Relaxed crystal structures

InGaTe (R-3m), relaxed in r2SCAN+rVV10:
{"group": "R-3m", "cell": {"a": 4.252, "c": 33.305}, "sites": [["Ga", "6c", 0, 0, 0.3256], ["In", "6c", 0, 0, 0.4088], ["Te", "6c", 0, 0, 0.1192]]}

InSb3Te6 (R3m), relaxed in r2SCAN+rVV10:
{"group": "R3m", "cell": {"a": 4.279, "c": 61.386}, "sites": [["Te", "3a", 0, 0, 0], ["Sb", "3a", 0, 0, 0.6942], ["Te", "3a", 0, 0, 0.3934], ["Sb", "3a", 0, 0, 0.0921], ["Te", "3a", 0, 0, 0.7866], ["Te", "3a", 0, 0, 0.5011], ["Sb", "3a", 0, 0, 0.1953], ["Te", "3a", 0, 0, 0.8943], ["In", "3a", 0, 0, 0.5923], ["Te", "3a", 0, 0, 0.2833]]}

InSb3Te6 (R-3m), relaxed in r2SCAN+rVV10:
{"group": "R-3m", "cell": {"a": 8.506, "c": 31.061}, "sites": [["Te", "3a", 0, 0, 0], ["Te", "9e", 0.5, 0, 0], ["In", "6c", 0, 0, 0.395], ["Sb", "18h", 0.5001, 0.4999, 0.3976], ["Te", "6c", 0, 0, 0.7864], ["Te", "18h", 0.5022, 0.4978, 0.7831]]}

Sb2Te3 (P-3m1), no spin, relaxed in r2SCAN+rVV10:
{"group": "P-3m1", "cell": {"a": 4.267, "c": 10.584}, "sites": [["Te", "1a", 0, 0, 0], ["Sb", "2d", "1/3", "2/3", 0.1876], ["Te", "2d", "2/3", "1/3", 0.3486]]}

InSb3Te6 (R-3m), relaxed in rev-vdW-DF2:
{"group": "R-3m", "cell": {"a": 8.572, "c": 30.474}, "sites": [["Te", "3a", 0, 0, 0], ["Te", "9e", 0.5, 0, 0], ["In", "6c", 0, 0, 0.3969], ["Sb", "18h", 0.5001, 0.4999, 0.3991], ["Te", "6c", 0, 0, 0.7896], ["Te", "18h", 0.5018, 0.4982, 0.7866]]}

InTeSe (C2/m), relaxed in r2SCAN+rVV10:
{"group": "C2/m", "cell": {"a": 16.599, "b": 4.029, "c": 6.329, "beta": 111.6}, "sites": [["In", "4i", 0.1606, 0, 0.8433], ["Te", "4i", 0.9879, 0, 0.7532], ["Se", "4i", 0.266, 0, 0.2838]]}
